Relaxed structures from a DFT study of Al(CH3CH(CH2)CH3)2Br adsorbed on Al-terminated Al3Ti(110)

They can include metastable forms and reference structures, such as a clean host or a free molecule. Learned potentials proposed many of the starting structures, and made any amorphous part.

A slab (Al89BrC8H18Ti24), relaxed in rev-vdW-DF2 with the first 64 atoms held:
140
Lattice="13.8447 0 0 -3.1364 13.4847 0 0 0 27.5" pbc="T T F"
Al 2.4 0.843 6
Al 9.322 0.843 6
Al 0.277 2.528 6
Al 7.2 2.528 6
Al 5.077 4.214 6
Al 11.999 4.214 6
Al 2.954 5.9 6
Al 9.877 5.9 6
Al 0.832 7.585 6
Al 7.754 7.585 6
Al -1.291 9.271 6
Al 5.631 9.271 6
Al 3.509 10.956 6
Al 10.431 10.956 6
Al 1.386 12.642 6
Al 8.309 12.642 6
Al 0 0 7.355
Ti 6.922 0 7.355
Al 4.8 1.686 7.355
Ti 11.722 1.686 7.355
Ti 2.677 3.371 7.355
Al 9.599 3.371 7.355
Al 0.554 5.057 7.355
Ti 7.477 5.057 7.355
Ti -1.568 6.742 7.355
Al 5.354 6.742 7.355
Ti 3.232 8.428 7.355
Al 10.154 8.428 7.355
Al 1.109 10.114 7.355
Ti 8.031 10.114 7.355
Ti -1.014 11.799 7.355
Al 5.909 11.799 7.355
Al 2.4 0.843 8.71
Al 9.322 0.843 8.71
Al 0.277 2.528 8.71
Al 7.2 2.528 8.71
Al 5.077 4.214 8.71
Al 11.999 4.214 8.71
Al 2.954 5.9 8.71
Al 9.877 5.9 8.71
Al 0.832 7.585 8.71
Al 7.754 7.585 8.71
Al -1.291 9.271 8.71
Al 5.631 9.271 8.71
Al 3.509 10.956 8.71
Al 10.431 10.956 8.71
Al 1.386 12.642 8.71
Al 8.309 12.642 8.71
Ti 0 0 10.066
Al 6.922 0 10.066
Ti 4.8 1.686 10.066
Al 11.722 1.686 10.066
Al 2.677 3.371 10.066
Ti 9.599 3.371 10.066
Ti 0.554 5.057 10.066
Al 7.477 5.057 10.066
Al -1.568 6.742 10.066
Ti 5.354 6.742 10.066
Al 3.232 8.428 10.066
Ti 10.154 8.428 10.066
Ti 1.109 10.114 10.066
Al 8.031 10.114 10.066
Al -1.014 11.799 10.066
Ti 5.909 11.799 10.066
Al 2.404 0.845 11.392
Al 9.323 0.84 11.415
Al 0.284 2.526 11.433
Al 7.199 2.527 11.414
Al 5.076 4.214 11.367
Al 12.002 4.215 11.393
Al 9.874 5.901 11.414
Al 0.826 7.583 11.359
Al 7.745 7.583 11.411
Al -1.297 9.271 11.411
Al 5.629 9.276 11.409
Al 3.51 10.957 11.415
Al 10.426 10.957 11.412
Al 1.385 12.642 11.403
Al 8.307 12.641 11.415
Al 2.961 5.898 11.517
Ti 11.72 1.699 12.776
Ti 2.707 3.342 12.817
Ti 7.478 5.053 12.774
Ti 12.267 6.743 12.767
Ti 3.213 8.442 12.753
Ti 8.024 10.11 12.783
Ti -1.018 11.796 12.774
Ti 3.794 13.474 12.777
Al 4.835 1.655 12.919
Al 0.003 0.025 12.979
Al 9.592 3.368 12.961
Al 0.568 5.053 12.996
Al 5.315 6.719 12.955
Al 10.144 8.43 12.962
Al 1.105 10.122 12.963
Al 5.909 11.794 12.973
Al 2.418 0.761 13.999
Al 5.14 4.19 13.969
Al 11.968 4.23 14.024
Al 0.795 7.602 13.973
Al 1.407 12.617 14.048
Al 9.338 0.84 14.062
Al 7.222 2.506 14.06
Al 9.861 5.905 14.064
Al 7.744 7.588 14.058
Al -1.31 9.276 14.055
Al 5.613 9.252 14.059
Al 3.513 10.939 14.063
Al 10.419 10.959 14.059
Al 8.312 12.649 14.066
Al 0.231 2.535 14.173
Al 2.942 5.908 14.379
Al 2.939 3.06 15.47
H 3.661 7.455 16.227
H 4.918 0.532 16.318
C 3.357 6.393 16.324
H 0.499 6.711 16.354
H 4.28 5.849 16.603
Br 0.588 2.733 16.66
H 5.039 3.325 16.977
H 1.332 8.163 17.002
C 3.999 2.989 17.16
C 1.076 7.109 17.21
C 5.075 0.711 17.397
H 6.089 1.133 17.507
C 2.333 6.278 17.464
H 2.009 5.226 17.56
H 3.539 3.781 17.779
H 3.036 1.181 17.885
H 1.917 13.221 17.908
C 4.027 1.67 17.958
H 0.396 7.092 18.076
C 2.977 6.686 18.797
H 3.298 7.74 18.761
H 3.865 6.073 19.012
C 4.297 1.938 19.444
H 5.268 2.444 19.572
H 2.271 6.574 19.635
H 3.521 2.587 19.878
H 4.324 1.002 20.023

A slab (Al89BrC8H18Ti24), relaxed in rev-vdW-DF2 with the first 64 atoms held:
140
Lattice="13.8447 0 0 -3.1364 13.4847 0 0 0 27.5" pbc="T T F"
Al 2.4 0.843 6
Al 9.322 0.843 6
Al 0.277 2.528 6
Al 7.2 2.528 6
Al 5.077 4.214 6
Al 11.999 4.214 6
Al 2.954 5.9 6
Al 9.877 5.9 6
Al 0.832 7.585 6
Al 7.754 7.585 6
Al -1.291 9.271 6
Al 5.631 9.271 6
Al 3.509 10.956 6
Al 10.431 10.956 6
Al 1.386 12.642 6
Al 8.309 12.642 6
Al 0 0 7.355
Ti 6.922 0 7.355
Al 4.8 1.686 7.355
Ti 11.722 1.686 7.355
Ti 2.677 3.371 7.355
Al 9.599 3.371 7.355
Al 0.554 5.057 7.355
Ti 7.477 5.057 7.355
Ti -1.568 6.742 7.355
Al 5.354 6.742 7.355
Ti 3.232 8.428 7.355
Al 10.154 8.428 7.355
Al 1.109 10.114 7.355
Ti 8.031 10.114 7.355
Ti -1.014 11.799 7.355
Al 5.909 11.799 7.355
Al 2.4 0.843 8.71
Al 9.322 0.843 8.71
Al 0.277 2.528 8.71
Al 7.2 2.528 8.71
Al 5.077 4.214 8.71
Al 11.999 4.214 8.71
Al 2.954 5.9 8.71
Al 9.877 5.9 8.71
Al 0.832 7.585 8.71
Al 7.754 7.585 8.71
Al -1.291 9.271 8.71
Al 5.631 9.271 8.71
Al 3.509 10.956 8.71
Al 10.431 10.956 8.71
Al 1.386 12.642 8.71
Al 8.309 12.642 8.71
Ti 0 0 10.066
Al 6.922 0 10.066
Ti 4.8 1.686 10.066
Al 11.722 1.686 10.066
Al 2.677 3.371 10.066
Ti 9.599 3.371 10.066
Ti 0.554 5.057 10.066
Al 7.477 5.057 10.066
Al -1.568 6.742 10.066
Ti 5.354 6.742 10.066
Al 3.232 8.428 10.066
Ti 10.154 8.428 10.066
Ti 1.109 10.114 10.066
Al 8.031 10.114 10.066
Al -1.014 11.799 10.066
Ti 5.909 11.799 10.066
Al 2.401 0.844 11.415
Al 0.277 2.525 11.384
Al 7.2 2.535 11.363
Al 5.075 4.22 11.413
Al 12.003 4.206 11.435
Al 2.952 5.905 11.412
Al 9.876 5.895 11.39
Al 0.831 7.587 11.416
Al 7.752 7.587 11.415
Al -1.289 9.27 11.417
Al 5.632 9.28 11.412
Al 3.503 10.957 11.409
Al 10.433 10.959 11.403
Al 1.385 12.64 11.415
Al 8.308 12.645 11.367
Al 9.323 0.836 11.519
Ti 6.9 0.014 12.754
Ti 11.757 1.664 12.828
Ti 2.68 3.377 12.773
Ti 7.474 5.068 12.768
Ti 12.262 6.74 12.775
Ti 3.233 8.437 12.783
Ti 8.036 10.116 12.772
Ti -1.003 11.793 12.777
Al -3.097 13.46 12.919
Al 4.784 1.684 12.964
Al 9.604 3.359 12.994
Al 0.534 5.053 12.976
Al 5.35 6.752 12.964
Al 10.154 8.433 12.959
Al 1.113 10.114 12.973
Al 5.92 11.84 12.95
Al 0.367 2.533 13.984
Al 7.171 2.566 13.977
Al 9.851 5.929 14.021
Al 10.456 10.935 14.043
Al 8.344 12.59 13.966
Al 2.422 0.823 14.068
Al 5.066 4.231 14.058
Al 2.95 5.912 14.06
Al 0.825 7.581 14.067
Al 7.743 7.602 14.066
Al -1.285 9.255 14.064
Al 5.628 9.282 14.059
Al 3.522 10.979 14.06
Al 1.4 12.642 14.063
Al 11.983 4.257 14.177
Al 9.303 0.843 14.373
Al 12.109 1.522 15.483
H 7.804 0.018 16.241
H 10.684 12.518 16.201
C 8.87 0.313 16.298
H 8.562 3.131 16.405
H 6.287 12.86 16.495
Br 11.809 3.922 16.649
H 8.295 11.963 16.812
C 12.953 0.782 17.138
H 7.167 2.324 17.183
C 10.284 12.805 17.198
H -0.021 1.457 17.26
C 8.239 2.563 17.295
C 9.057 1.283 17.472
H 10.122 1.578 17.531
H 9.441 10.81 17.526
C 9.125 11.865 17.532
H -1.553 13.254 17.932
H 12.298 1.004 18.002
H 8.344 3.235 18.161
H -2.068 11.574 18.221
C -2.413 12.62 18.197
H 8.722 12.096 18.533
H 7.64 0.302 18.804
C 8.702 0.6 18.798
H 6.168 13.176 18.951
H -2.738 12.897 19.213
H 8.871 1.272 19.654

A slab (Al89BrC8H18Ti24), relaxed in rev-vdW-DF2 with the first 64 atoms held:
140
Lattice="13.8447 0 0 -3.1364 13.4847 0 0 0 27.5" pbc="T T F"
Al 2.4 0.843 6
Al 9.322 0.843 6
Al 0.277 2.528 6
Al 7.2 2.528 6
Al 5.077 4.214 6
Al 11.999 4.214 6
Al 2.954 5.9 6
Al 9.877 5.9 6
Al 0.832 7.585 6
Al 7.754 7.585 6
Al -1.291 9.271 6
Al 5.631 9.271 6
Al 3.509 10.956 6
Al 10.431 10.956 6
Al 1.386 12.642 6
Al 8.309 12.642 6
Al 0 0 7.355
Ti 6.922 0 7.355
Al 4.8 1.686 7.355
Ti 11.722 1.686 7.355
Ti 2.677 3.371 7.355
Al 9.599 3.371 7.355
Al 0.554 5.057 7.355
Ti 7.477 5.057 7.355
Ti -1.568 6.742 7.355
Al 5.354 6.742 7.355
Ti 3.232 8.428 7.355
Al 10.154 8.428 7.355
Al 1.109 10.114 7.355
Ti 8.031 10.114 7.355
Ti -1.014 11.799 7.355
Al 5.909 11.799 7.355
Al 2.4 0.843 8.71
Al 9.322 0.843 8.71
Al 0.277 2.528 8.71
Al 7.2 2.528 8.71
Al 5.077 4.214 8.71
Al 11.999 4.214 8.71
Al 2.954 5.9 8.71
Al 9.877 5.9 8.71
Al 0.832 7.585 8.71
Al 7.754 7.585 8.71
Al -1.291 9.271 8.71
Al 5.631 9.271 8.71
Al 3.509 10.956 8.71
Al 10.431 10.956 8.71
Al 1.386 12.642 8.71
Al 8.309 12.642 8.71
Ti 0 0 10.066
Al 6.922 0 10.066
Ti 4.8 1.686 10.066
Al 11.722 1.686 10.066
Al 2.677 3.371 10.066
Ti 9.599 3.371 10.066
Ti 0.554 5.057 10.066
Al 7.477 5.057 10.066
Al -1.568 6.742 10.066
Ti 5.354 6.742 10.066
Al 3.232 8.428 10.066
Ti 10.154 8.428 10.066
Ti 1.109 10.114 10.066
Al 8.031 10.114 10.066
Al -1.014 11.799 10.066
Ti 5.909 11.799 10.066
Al 2.409 0.846 11.411
Al 9.329 0.846 11.36
Al 0.279 2.527 11.415
Al 5.08 4.214 11.372
Al 11.995 4.214 11.394
Al 2.956 5.901 11.411
Al 9.868 5.902 11.439
Al 0.83 7.587 11.416
Al 7.75 7.583 11.379
Al -1.289 9.271 11.416
Al 5.632 9.271 11.412
Al 3.508 10.955 11.414
Al 10.437 10.956 11.411
Al 1.388 12.636 11.408
Al 8.314 12.642 11.413
Al 7.191 2.526 11.517
Ti 3.803 13.462 12.749
Ti 11.736 1.687 12.768
Ti 2.676 3.375 12.773
Ti 7.446 5.086 12.822
Ti 12.276 6.728 12.78
Ti 3.224 8.437 12.78
Ti 8.037 10.12 12.769
Ti -1.005 11.803 12.783
Al 4.835 1.705 12.941
Al 5.321 6.771 12.919
Al 9.585 3.374 12.994
Al 0.56 5.06 12.961
Al 10.156 8.407 12.978
Al 1.109 10.117 12.972
Al 5.911 11.785 12.963
Al -3.125 13.483 12.964
Al 9.376 0.825 13.969
Al 5.011 4.237 13.977
Al 12.028 4.2 14.027
Al 7.743 7.685 13.971
Al 2.411 0.842 14.059
Al 0.295 2.524 14.066
Al 2.931 5.921 14.056
Al 0.815 7.587 14.063
Al -1.293 9.265 14.067
Al 5.608 9.29 14.063
Al 3.505 10.97 14.062
Al 10.445 10.955 14.059
Al 8.331 12.634 14.059
Al 1.404 12.66 14.059
Al 9.906 5.885 14.188
Al 7.204 2.516 14.35
Al 7.149 5.478 15.474
H 6.889 0.753 16.17
C 6.795 1.855 16.236
H 5.716 2.045 16.393
H 9.554 2.405 16.435
H 5.234 6.82 16.455
Br 9.508 5.648 16.672
H 4.736 3.854 16.923
C 6.079 6.3 16.952
H 9.18 0.867 17.266
C 9.079 1.965 17.328
H 3.558 5.128 17.304
H 6.744 7.1 17.329
C 7.605 2.356 17.437
H 7.558 3.463 17.467
C 4.408 4.553 17.71
C 5.531 5.496 18.143
H 9.656 2.306 18.203
H 4.033 3.953 18.554
H 6.349 4.889 18.574
H 7.055 0.736 18.782
C 7.011 1.838 18.753
H 5.957 2.134 18.858
H 4.211 7.071 18.863
C 5.028 6.437 19.245
H 7.565 2.223 19.623
H 5.832 7.1 19.597
H 4.645 5.874 20.11

A slab (Al89BrC8H18Ti24), relaxed in rev-vdW-DF2 with the first 64 atoms held:
140
Lattice="13.8447 0 0 -3.1364 13.4847 0 0 0 27.5" pbc="T T F"
Al 2.4 0.843 6
Al 9.322 0.843 6
Al 0.277 2.528 6
Al 7.2 2.528 6
Al 5.077 4.214 6
Al 11.999 4.214 6
Al 2.954 5.9 6
Al 9.877 5.9 6
Al 0.832 7.585 6
Al 7.754 7.585 6
Al -1.291 9.271 6
Al 5.631 9.271 6
Al 3.509 10.956 6
Al 10.431 10.956 6
Al 1.386 12.642 6
Al 8.309 12.642 6
Al 0 0 7.355
Ti 6.922 0 7.355
Al 4.8 1.686 7.355
Ti 11.722 1.686 7.355
Ti 2.677 3.371 7.355
Al 9.599 3.371 7.355
Al 0.554 5.057 7.355
Ti 7.477 5.057 7.355
Ti -1.568 6.742 7.355
Al 5.354 6.742 7.355
Ti 3.232 8.428 7.355
Al 10.154 8.428 7.355
Al 1.109 10.114 7.355
Ti 8.031 10.114 7.355
Ti -1.014 11.799 7.355
Al 5.909 11.799 7.355
Al 2.4 0.843 8.71
Al 9.322 0.843 8.71
Al 0.277 2.528 8.71
Al 7.2 2.528 8.71
Al 5.077 4.214 8.71
Al 11.999 4.214 8.71
Al 2.954 5.9 8.71
Al 9.877 5.9 8.71
Al 0.832 7.585 8.71
Al 7.754 7.585 8.71
Al -1.291 9.271 8.71
Al 5.631 9.271 8.71
Al 3.509 10.956 8.71
Al 10.431 10.956 8.71
Al 1.386 12.642 8.71
Al 8.309 12.642 8.71
Ti 0 0 10.066
Al 6.922 0 10.066
Ti 4.8 1.686 10.066
Al 11.722 1.686 10.066
Al 2.677 3.371 10.066
Ti 9.599 3.371 10.066
Ti 0.554 5.057 10.066
Al 7.477 5.057 10.066
Al -1.568 6.742 10.066
Ti 5.354 6.742 10.066
Al 3.232 8.428 10.066
Ti 10.154 8.428 10.066
Ti 1.109 10.114 10.066
Al 8.031 10.114 10.066
Al -1.014 11.799 10.066
Ti 5.909 11.799 10.066
Al 2.404 0.844 11.393
Al 9.323 0.84 11.415
Al 0.285 2.526 11.433
Al 7.199 2.527 11.413
Al 5.076 4.214 11.367
Al 12.002 4.215 11.393
Al 9.875 5.902 11.414
Al 0.826 7.583 11.359
Al 7.745 7.583 11.411
Al -1.297 9.271 11.411
Al 5.629 9.276 11.408
Al 3.51 10.957 11.415
Al 10.426 10.957 11.412
Al 1.385 12.642 11.403
Al 8.308 12.642 11.415
Al 2.962 5.899 11.517
Ti 11.72 1.699 12.775
Ti 2.707 3.343 12.817
Ti 7.478 5.053 12.774
Ti 12.267 6.743 12.768
Ti 3.214 8.443 12.753
Ti 8.024 10.11 12.783
Ti -1.017 11.796 12.774
Ti 3.794 13.474 12.776
Al 4.835 1.655 12.919
Al 0.004 0.025 12.979
Al 9.592 3.368 12.961
Al 0.567 5.053 12.997
Al 5.316 6.72 12.954
Al 10.145 8.43 12.962
Al 1.105 10.121 12.963
Al 5.909 11.794 12.973
Al 2.42 0.763 14.001
Al 5.141 4.19 13.968
Al 11.967 4.23 14.024
Al 0.796 7.602 13.973
Al 1.407 12.616 14.048
Al 9.338 0.84 14.062
Al 7.222 2.506 14.06
Al 9.861 5.906 14.064
Al 7.744 7.588 14.058
Al -1.31 9.276 14.055
Al 5.612 9.252 14.058
Al 3.513 10.939 14.062
Al 10.42 10.96 14.059
Al 8.312 12.649 14.066
Al 0.231 2.535 14.174
Al 2.944 5.911 14.378
Al 2.938 3.065 15.471
H 3.695 7.452 16.219
H 4.975 0.58 16.289
C 3.375 6.395 16.32
H 0.525 6.786 16.366
H 4.29 5.837 16.597
Br 0.587 2.734 16.662
H 5.025 3.367 16.991
H 1.4 8.212 17.014
C 3.994 3.001 17.165
C 1.118 7.164 17.22
C 5.125 0.748 17.37
H 6.129 1.194 17.487
C 2.354 6.299 17.464
H 2.002 5.255 17.555
H 3.51 3.772 17.791
H 3.075 1.16 17.864
C 4.054 1.673 17.945
H 1.994 13.251 17.868
H 0.442 7.162 18.09
C 3.013 6.683 18.796
H 3.362 7.729 18.764
H 3.886 6.046 19.005
C 4.317 1.928 19.434
H 5.273 2.46 19.568
H 2.308 6.585 19.637
H 3.521 2.546 19.876
H 4.371 0.985 20

A slab (Al89BrC8H18Ti24), relaxed in rev-vdW-DF2 with the first 64 atoms held:
140
Lattice="13.8447 0 0 -3.1364 13.4847 0 0 0 27.5" pbc="T T F"
Al 2.4 0.843 6
Al 9.322 0.843 6
Al 0.277 2.528 6
Al 7.2 2.528 6
Al 5.077 4.214 6
Al 11.999 4.214 6
Al 2.954 5.9 6
Al 9.877 5.9 6
Al 0.832 7.585 6
Al 7.754 7.585 6
Al -1.291 9.271 6
Al 5.631 9.271 6
Al 3.509 10.956 6
Al 10.431 10.956 6
Al 1.386 12.642 6
Al 8.309 12.642 6
Al 0 0 7.355
Ti 6.922 0 7.355
Al 4.8 1.686 7.355
Ti 11.722 1.686 7.355
Ti 2.677 3.371 7.355
Al 9.599 3.371 7.355
Al 0.554 5.057 7.355
Ti 7.477 5.057 7.355
Ti -1.568 6.742 7.355
Al 5.354 6.742 7.355
Ti 3.232 8.428 7.355
Al 10.154 8.428 7.355
Al 1.109 10.114 7.355
Ti 8.031 10.114 7.355
Ti -1.014 11.799 7.355
Al 5.909 11.799 7.355
Al 2.4 0.843 8.71
Al 9.322 0.843 8.71
Al 0.277 2.528 8.71
Al 7.2 2.528 8.71
Al 5.077 4.214 8.71
Al 11.999 4.214 8.71
Al 2.954 5.9 8.71
Al 9.877 5.9 8.71
Al 0.832 7.585 8.71
Al 7.754 7.585 8.71
Al -1.291 9.271 8.71
Al 5.631 9.271 8.71
Al 3.509 10.956 8.71
Al 10.431 10.956 8.71
Al 1.386 12.642 8.71
Al 8.309 12.642 8.71
Ti 0 0 10.066
Al 6.922 0 10.066
Ti 4.8 1.686 10.066
Al 11.722 1.686 10.066
Al 2.677 3.371 10.066
Ti 9.599 3.371 10.066
Ti 0.554 5.057 10.066
Al 7.477 5.057 10.066
Al -1.568 6.742 10.066
Ti 5.354 6.742 10.066
Al 3.232 8.428 10.066
Ti 10.154 8.428 10.066
Ti 1.109 10.114 10.066
Al 8.031 10.114 10.066
Al -1.014 11.799 10.066
Ti 5.909 11.799 10.066
Al 2.401 0.845 11.417
Al 9.322 0.84 11.416
Al 0.28 2.526 11.416
Al 7.2 2.527 11.392
Al 5.086 4.221 11.431
Al 12 4.212 11.412
Al 2.953 5.903 11.383
Al 9.878 5.897 11.37
Al 0.83 7.587 11.415
Al 7.757 7.575 11.445
Al -1.296 9.271 11.415
Al 5.631 9.271 11.384
Al 3.505 10.958 11.414
Al 10.427 10.956 11.418
Al 1.385 12.644 11.415
Al 8.31 12.639 11.417
Ti 6.923 0.002 12.782
Ti 11.731 1.675 12.779
Ti 2.685 3.389 12.779
Ti 7.498 5.044 12.79
Ti -1.568 6.741 12.774
Ti 3.223 8.431 12.771
Ti 8.012 10.1 12.784
Ti -1.018 11.799 12.782
Al 9.619 3.343 12.925
Al 5.349 6.735 12.949
Al 4.816 1.713 13.005
Al 0.544 5.05 12.959
Al 10.121 8.401 12.998
Al 1.101 10.118 12.963
Al 5.908 11.807 12.966
Al -3.135 13.478 12.974
Al 7.24 2.528 14.013
Al 2.924 5.916 14.015
Al 9.931 5.86 13.961
Al 5.605 9.284 14.009
Al 9.334 0.835 14.067
Al 2.405 0.851 14.066
Al 0.296 2.524 14.064
Al 12.016 4.188 14.057
Al 0.818 7.594 14.064
Al -1.3 9.274 14.062
Al 10.418 10.942 14.067
Al 3.496 10.964 14.061
Al 1.38 12.648 14.062
Al 8.31 12.625 14.065
Al 5.085 4.239 14.17
Al 7.707 7.561 14.213
Al 7.58 5.303 15.638
H 8.284 8.292 16.112
H 9.299 3.482 16.236
C 7.921 7.302 16.485
H 5.168 7.873 16.543
Br 5.188 4.803 16.637
C 8.562 4.038 16.851
H 8.874 6.877 16.857
H 6.053 9.398 16.868
H 7.782 3.296 17.112
H 10.645 5.883 17.107
C 5.769 8.416 17.289
H 11.301 4.271 17.442
C 7.015 7.631 17.694
C 10.655 5.068 17.851
C 9.259 4.51 18.142
H 6.681 6.68 18.145
H 5.122 8.609 18.159
H 8.158 9.365 18.356
H 8.657 5.309 18.616
H 9.944 2.528 18.726
H 11.134 5.455 18.763
C 7.811 8.399 18.757
H 8.697 7.832 19.082
C 9.365 3.363 19.155
H 8.369 2.979 19.424
H 7.192 8.603 19.644
H 9.869 3.685 20.08
